Relaxed structures from a DFT study of a Si dangling bond (backed by three O) near the interface of SiO2 on Si(111)

They can include metastable forms and reference structures, such as a clean host or a free molecule. Learned potentials proposed many of the starting structures, and made any amorphous part.

A periodic cell (H11O170Si364, charge +1), relaxed in HSE06:
545
Lattice="11.5491 13.3358 0 -11.5491 13.3358 0 -0.2515 0.7446 30.4363" pbc="T T T"
Si -2.019 3.628 0.576
Si -2.004 16.954 0.562
Si 1.951 3.446 0.748
Si 0.026 6.902 0.738
Si 3.758 6.935 0.741
Si -5.949 10.335 0.692
Si -1.965 10.261 0.68
Si 1.848 10.279 0.736
Si 5.599 10.334 0.701
Si -3.939 13.542 0.662
Si 7.6 13.546 0.659
Si -0.107 13.617 0.701
Si 0.026 20.239 0.738
Si 3.753 20.269 0.742
Si -1.973 23.588 0.676
Si 1.842 23.616 0.743
Si -0.123 0.292 0.761
Si -7.777 13.719 0.799
Si 3.775 13.731 0.797
Si 1.956 16.79 0.752
Si -5.871 16.936 0.829
Si 5.67 16.937 0.837
Si -3.934 6.859 0.855
Si -3.931 20.195 0.86
Si -3.962 9.173 1.357
Si 7.583 9.171 1.367
Si -3.899 15.801 1.406
Si -0.088 15.841 1.447
Si 7.642 15.802 1.413
Si -0.097 2.523 1.469
Si 1.897 5.719 1.48
Si -1.94 5.811 1.492
Si -0.059 9.139 1.498
Si -7.799 9.155 1.525
Si 3.748 9.154 1.531
Si -9.704 12.522 1.463
Si -5.876 12.523 1.51
Si -2.006 12.474 1.481
Si 1.85 12.522 1.451
Si 5.668 12.525 1.513
Si 9.525 12.465 1.486
Si -1.938 19.139 1.484
Si 1.895 19.058 1.488
Si -0.065 22.474 1.499
Si -5.886 19.155 1.587
Si 5.662 19.157 1.587
Si -7.727 15.837 1.752
Si 3.818 15.84 1.767
Si -0.082 2.5 3.841
Si -1.967 5.804 3.847
Si 1.871 5.773 3.847
Si -0.075 9.142 3.847
Si -3.937 9.161 3.758
Si 7.614 9.159 3.766
Si -9.707 12.498 3.832
Si -2.004 12.481 3.835
Si 1.845 12.499 3.822
Si 9.539 12.477 3.841
Si -3.904 15.808 3.793
Si -0.079 15.829 3.824
Si 7.642 15.809 3.799
Si -1.964 19.137 3.841
Si -0.078 22.477 3.849
Si -7.778 9.152 3.87
Si 3.771 9.152 3.874
Si -5.862 12.497 3.864
Si 5.687 12.498 3.866
Si 1.869 19.112 3.852
Si -5.866 19.157 3.917
Si 5.681 19.159 3.917
Si -7.76 15.823 4.043
Si 3.788 15.825 4.054
Si -3.911 4.7 4.604
Si -2.017 8.044 4.598
Si 1.849 8.014 4.614
Si -5.838 8.061 4.636
Si 5.71 8.058 4.637
Si -7.789 11.382 4.64
Si -3.93 11.365 4.607
Si -0.074 11.374 4.613
Si 3.759 11.384 4.639
Si 7.615 11.363 4.614
Si -1.994 14.705 4.616
Si 9.552 14.704 4.619
Si -3.908 18.033 4.602
Si -2.017 21.375 4.599
Si 1.848 21.352 4.615
Si -0.078 24.708 4.617
Si -0.06 4.703 4.656
Si 3.777 4.72 4.726
Si -9.725 14.702 4.668
Si -5.807 14.702 4.674
Si 1.823 14.7 4.668
Si 5.741 14.702 4.68
Si -0.06 18.031 4.65
Si 3.776 18.059 4.731
Si -3.912 4.708 6.963
Si -0.065 4.706 7.002
Si -2.008 8.041 6.969
Si 1.852 8.026 6.967
Si -5.84 8.054 6.991
Si 5.71 8.053 6.992
Si -7.783 11.377 6.999
Si -3.922 11.363 6.969
Si -0.079 11.372 6.97
Si 3.767 11.378 6.998
Si 7.626 11.362 6.974
Si -9.718 14.697 7.022
Si -5.824 14.698 7.017
Si -1.998 14.705 6.977
Si 1.83 14.697 7.022
Si 5.725 14.698 7.022
Si 9.55 14.704 6.979
Si -3.911 18.042 6.961
Si -0.065 18.038 6.998
Si -2.007 21.374 6.97
Si 1.851 21.363 6.969
Si -0.08 24.707 6.973
Si 3.778 4.713 7.052
Si 3.777 18.051 7.056
Si -0.093 0.246 7.79
Si -1.998 3.595 7.754
Si 1.849 3.59 7.792
Si -3.925 6.928 7.772
Si -0.074 6.935 7.76
Si 3.781 6.942 7.777
Si 1.837 10.249 7.75
Si -5.848 10.273 7.776
Si -1.997 10.261 7.766
Si 5.7 10.271 7.776
Si -7.77 13.6 7.789
Si -3.908 13.577 7.774
Si -0.094 13.582 7.79
Si 3.777 13.6 7.789
Si 7.641 13.576 7.777
Si -5.824 16.931 7.764
Si -1.997 16.93 7.755
Si 1.848 16.926 7.794
Si 5.724 16.932 7.766
Si -3.924 20.262 7.772
Si -0.073 20.268 7.76
Si 3.781 20.281 7.78
Si -1.998 23.594 7.768
Si 1.836 23.585 7.753
Si -1.998 3.6 10.101
Si 1.851 3.593 10.136
Si -3.926 6.932 10.137
Si -0.062 6.935 10.118
Si 3.781 6.931 10.122
Si 1.83 10.242 10.104
Si -5.846 10.27 10.132
Si -1.995 10.265 10.131
Si 5.703 10.269 10.132
Si -3.919 13.576 10.124
Si -0.098 13.581 10.146
Si 7.631 13.577 10.125
Si 11.451 13.58 10.146
Si -5.818 16.93 10.106
Si -1.997 16.936 10.103
Si 1.851 16.93 10.139
Si 5.731 16.932 10.108
Si -3.925 20.267 10.138
Si -0.062 20.269 10.119
Si 3.781 20.269 10.124
Si -1.995 23.599 10.133
Si 1.829 23.577 10.106
Si -7.772 13.6 10.153
Si 3.777 13.601 10.154
Si -0.088 2.482 10.885
Si -1.984 5.827 10.882
Si 1.864 5.817 10.91
Si -0.087 9.142 10.943
Si -7.783 9.157 10.881
Si -3.916 9.162 10.916
Si 3.766 9.155 10.877
Si -9.71 12.458 10.883
Si -5.842 12.484 10.936
Si 1.839 12.458 10.882
Si 5.707 12.484 10.934
Si -7.747 15.849 10.889
Si -3.901 15.8 10.885
Si -0.088 15.818 10.886
Si 7.647 15.801 10.884
Si 3.802 15.85 10.89
Si -5.855 19.141 10.909
Si 5.694 19.142 10.911
Si -1.984 19.163 10.886
Si 1.864 19.154 10.915
Si -3.916 22.497 10.916
Si -0.087 22.475 10.946
Si -2.021 12.476 10.96
Si 9.529 12.475 10.961
Si -0.082 2.485 13.225
Si -1.968 5.831 13.228
Si 3.76 9.152 13.215
Si -9.721 12.442 13.227
Si 1.829 12.443 13.225
Si -3.887 15.796 13.231
Si -0.082 15.821 13.227
Si 7.66 15.797 13.23
Si -7.732 15.876 13.234
Si 3.817 15.878 13.235
Si -1.968 19.167 13.233
Si 3.759 22.489 13.219
Si 1.876 5.815 13.27
Si -0.101 9.132 13.319
Si -3.912 9.166 13.276
Si -5.847 12.485 13.301
Si -2.047 12.485 13.332
Si 5.703 12.487 13.298
Si 9.502 12.484 13.333
Si -5.862 19.129 13.268
Si 5.687 19.131 13.27
Si 1.876 19.154 13.277
Si -3.912 22.501 13.276
Si -0.102 22.466 13.323
Si -9.663 14.706 13.835
Si 1.887 14.706 13.834
Si -3.884 4.695 13.928
Si -5.855 8.044 13.944
Si 5.694 8.042 13.941
Si -3.886 18.03 13.93
Si -0.055 4.702 14.016
Si 1.865 8.034 14.047
Si -7.786 11.357 14.025
Si 3.767 11.357 14.019
Si -5.831 14.738 14.019
Si 5.717 14.739 14.02
Si -0.054 18.038 14.02
Si -2.036 8.012 14.126
Si -0.119 11.371 14.063
Si -1.975 14.722 14.109
Si 9.572 14.723 14.105
Si -2.039 21.348 14.133
Si 1.865 21.374 14.057
Si -0.119 24.706 14.064
Si -3.96 11.354 14.182
Si 7.588 11.354 14.18
Si -7.781 18.063 14.178
Si 3.77 18.064 14.182
Si -9.623 14.681 16.117
Si 1.928 14.682 16.116
Si -3.86 17.994 16.243
Si 7.69 17.996 16.24
Si -5.86 8.042 16.259
Si 5.689 8.04 16.256
Si -0.023 4.712 16.362
Si 1.877 8.036 16.4
Si -7.82 11.343 16.372
Si 3.735 11.343 16.363
Si -0.176 11.364 16.419
Si -5.833 14.748 16.361
Si 5.714 14.749 16.363
Si -0.021 18.046 16.366
Si 1.875 21.379 16.413
Si -0.18 24.698 16.42
Si -2.073 7.947 16.52
Si -1.944 14.744 16.499
Si 9.601 14.747 16.493
Si -2.079 21.284 16.53
Si -4.004 11.331 16.6
Si 7.541 11.332 16.599
Si -7.78 18.071 16.623
Si 3.77 18.073 16.627
Si -11.486 13.624 17.047
Si -7.749 13.585 17.019
Si 3.798 13.584 17.021
Si 1.813 3.453 17.141
Si -4.098 6.792 17.146
Si 1.765 10.275 17.087
Si 0.07 13.625 17.055
Si 1.817 16.787 17.146
Si 1.757 23.617 17.111
Si -1.934 3.68 17.228
Si -0.04 6.926 17.164
Si -3.936 13.642 17.161
Si 7.612 13.643 17.159
Si -5.752 16.979 17.151
Si -1.934 17.014 17.229
Si 5.801 16.981 17.15
Si -4.104 20.124 17.152
Si -0.044 20.262 17.166
Si 3.852 7.053 17.3
Si -5.994 10.158 17.266
Si -2.058 10.166 17.298
Si 5.555 10.154 17.265
Si 3.851 20.392 17.305
Si -2.065 23.506 17.304
H -7.8 13.62 18.498
H 3.745 13.617 18.5
O -11.021 13.796 18.633
O 0.544 13.797 18.635
O 1.515 2.998 18.722
O -4.626 6.47 18.7
O 1.653 10.306 18.719
O 1.528 16.33 18.724
O -4.643 19.802 18.704
O 1.62 23.664 18.747
O -4.113 13.857 18.788
O 7.446 13.86 18.787
O -5.419 17.214 18.76
O 6.148 17.217 18.757
O -1.816 3.906 18.87
O 4.14 7.445 18.903
O 5.251 9.848 18.88
O -6.309 9.86 18.881
O -1.993 9.954 18.945
O -1.819 17.247 18.868
O 4.136 20.79 18.908
O -2.005 23.315 18.957
Si 0.178 6.822 19.493
Si -10.363 14.97 19.527
Si 1.203 14.968 19.538
Si 0.168 20.156 19.493
Si -4.99 18.508 19.644
Si 6.572 18.513 19.638
Si -7.011 8.739 19.846
Si 4.545 8.729 19.844
H 1.226 5.846 19.869
H 1.215 19.181 19.871
O -1.275 6.263 20.047
O -1.287 19.604 20.046
O 0.613 8.284 20.101
Si 1.623 9.561 20.14
O -3.554 11.674 20.092
O 7.956 11.677 20.115
Si -3.507 13.279 20.148
O 0.602 21.618 20.11
Si -2.019 4.82 20.202
Si 8.027 13.283 20.157
O -9.014 14.428 20.242
Si -2.027 18.156 20.202
Si 1.608 22.895 20.156
O -2.003 13.8 20.347
O 2.546 14.428 20.255
Si -2.633 10.378 20.365
O 9.551 13.762 20.354
Si -2.658 23.725 20.373
O -3.61 4.912 20.457
O 3.15 9.195 20.514
O -3.619 18.245 20.454
O 3.14 22.54 20.517
O 0.134 1.894 20.723
O 0.142 15.237 20.72
O -6.233 18.701 20.679
O 5.322 18.719 20.661
O -3.553 9.236 21.036
O -6.019 8.513 21.131
O 5.539 8.495 21.128
O -3.553 22.572 21.052
O 1.125 10.643 21.219
O 1.108 23.955 21.272
O -1.486 10.707 21.431
O -4.347 13.794 21.395
O 7.21 13.838 21.397
Si -0.897 14.227 21.433
Si 10.641 14.225 21.435
O -1.51 24.073 21.442
O -1.412 4.143 21.523
O -6.776 14.73 21.532
O 4.766 14.724 21.544
O -1.421 17.488 21.522
Si -8.369 14.815 21.653
Si 3.169 14.793 21.689
O -0.149 12.893 21.936
Si 6.72 9.149 22.045
Si -4.824 9.164 22.031
Si -0.109 11.283 22.015
Si -0.132 24.629 22.021
O -0.141 26.242 21.974
O -8.834 16.3 22.103
O 2.715 16.286 22.131
Si -6.355 18.843 22.285
Si 5.197 18.848 22.266
Si -5.506 14.221 22.379
Si 6.032 14.216 22.388
O 1.403 6.886 22.594
O -5.206 10.64 22.587
O 6.328 10.61 22.619
O 1.405 20.136 22.585
O -4.911 6.099 22.672
O -1.511 15.109 22.652
O 10.016 15.099 22.657
O -4.904 19.407 22.687
O 3.952 6.447 22.765
O -8.885 13.782 22.821
O 2.651 13.766 22.837
O 3.947 19.775 22.756
Si -1.125 3.334 22.869
Si -1.114 16.676 22.866
H 0.541 20.341 22.942
H 0.656 7.356 22.963
O -6.445 17.442 23.094
O 5.127 17.44 23.054
O 0.425 16.794 23.244
O 0.42 3.373 23.258
O -5.964 12.99 23.296
O 5.598 12.967 23.282
O -4.442 8.412 23.435
O 6.591 15.335 23.393
O -4.942 15.356 23.359
O -4.43 21.722 23.438
Si 1.988 3.408 23.484
O 0.025 10.83 23.547
Si 1.988 16.714 23.518
Si 2.558 6.374 23.605
Si 2.565 19.652 23.606
O -0.032 24.223 23.588
Si -5.475 11.575 23.863
Si 6.055 11.563 23.886
O 2.414 4.83 24.028
Si -4.521 6.901 24
Si -4.515 20.216 24.012
O -1.85 4.006 24.131
Si -5.552 16.609 24.147
Si 5.985 16.614 24.137
O -1.864 17.336 24.121
O 2.468 18.124 24.076
Si 2.272 14.028 24.397
Si -9.16 14.084 24.372
O -3.123 6.329 24.616
O 2.336 15.617 24.649
O -9.155 15.657 24.628
O -3.118 19.652 24.634
O 0.759 13.579 24.67
O -6.71 11.039 24.763
O 4.84 11.053 24.81
O -10.717 13.632 24.751
O -4.33 17.393 24.817
O 7.222 17.397 24.788
O -4.205 11.765 24.856
O 7.35 11.764 24.862
H -1.684 13.09 24.893
Si 0.759 23.865 24.915
O 2.304 24.265 24.923
O 2.386 7.142 25.027
Si 0.732 10.576 24.961
O 2.313 10.87 24.957
O 2.378 20.455 25.014
Si -2.912 4.767 25.051
Si -2.902 18.087 25.068
O -5.74 19.961 25.061
O 5.809 19.972 25.055
O 0.594 9.013 25.292
O 3.317 13.242 25.343
O 0.614 22.334 25.282
O -8.204 13.249 25.353
O -6.51 16.148 25.365
O 5.014 16.208 25.36
Si -7.953 11.652 25.563
Si 3.558 11.662 25.583
Si -0.428 13.052 25.637
O 0.017 11.537 26.044
Si 0.072 26.389 25.976
Si 1.478 7.936 26.103
Si 1.487 21.234 26.102
O 0.072 24.836 26.098
Si -4.005 11.983 26.453
Si 7.545 11.982 26.457
O -2.479 4.658 26.608
O -2.447 17.979 26.615
Si -5.822 19.596 26.64
Si 5.741 19.612 26.637
O -4.038 13.545 26.847
O 7.554 13.549 26.843
O -2.611 11.304 26.91
O 8.963 11.313 26.891
Si -6.466 16.566 26.926
Si 5.091 16.599 26.924
O 0.35 7.134 26.968
O -0.566 13.957 26.954
O 10.939 13.966 27.021
O -5.793 18.031 27.023
O 5.804 18.051 27.027
O 0.339 20.466 26.961
O -4.506 7.033 27.17
O 2.474 8.592 27.197
O -5.195 11.26 27.242
O -7.783 11.437 27.153
O 3.779 11.457 27.175
O -4.502 20.314 27.18
O 2.475 21.916 27.184
O 4.367 6.806 27.278
O 6.38 11.271 27.279
O 4.368 20.137 27.271
O -7.935 16.603 27.579
O 3.646 16.658 27.612
O -5.637 15.458 27.739
O 5.937 15.473 27.701
O -0.629 3.192 27.79
O -0.918 9.375 27.796
O 8.511 15.739 27.809
O -3.071 15.751 27.806
O -0.614 16.475 27.803
O -0.922 22.711 27.774
Si -2.159 3.739 27.896
O -10.011 15.087 27.921
O 1.578 15.117 27.934
Si -2.123 17.039 27.896
Si 3.769 8.092 28.027
O -6.662 9.23 28.015
O 4.9 9.234 28.012
Si -6.525 10.83 28.002
Si 5.024 10.839 28.007
Si -4.245 14.687 27.971
Si 7.311 14.692 27.962
Si 3.767 21.413 28.028
Si -0.05 1.743 28.137
O -2.076 7.054 28.09
Si -0.638 7.791 28.08
Si -2.234 10.275 28.097
Si -0.018 14.989 28.05
O -2.075 20.389 28.103
Si -0.642 21.126 28.081
Si -2.251 23.598 28.081
O -3.476 9.242 28.249
O -3.488 22.564 28.198
Si -3.571 7.633 28.302
Si -3.577 20.954 28.296
Si -8.86 15.945 28.709
Si 2.698 15.975 28.714
O -2.339 4.434 29.344
O -2.319 17.759 29.336
O -0.485 1.126 29.536
O 0.005 7.617 29.541
O 3.398 7.701 29.535
O -2.075 11.097 29.471
O -6.483 11.35 29.515
O 5.076 11.342 29.528
O -4.23 14.073 29.458
O 7.316 14.086 29.452
O -0.448 14.413 29.494
O 0.013 20.974 29.538
O 3.387 21.028 29.532
O -2.091 24.413 29.46
O 1.96 3.771 29.584
O -8.065 14.87 29.62
O 3.518 14.916 29.634
O 1.996 17.154 29.595
O -4.256 7.231 29.688
H 1.613 10.984 29.681
O -4.26 20.587 29.69
H 1.605 24.332 29.686
H -6.283 17.695 29.785
H 5.265 17.694 29.792
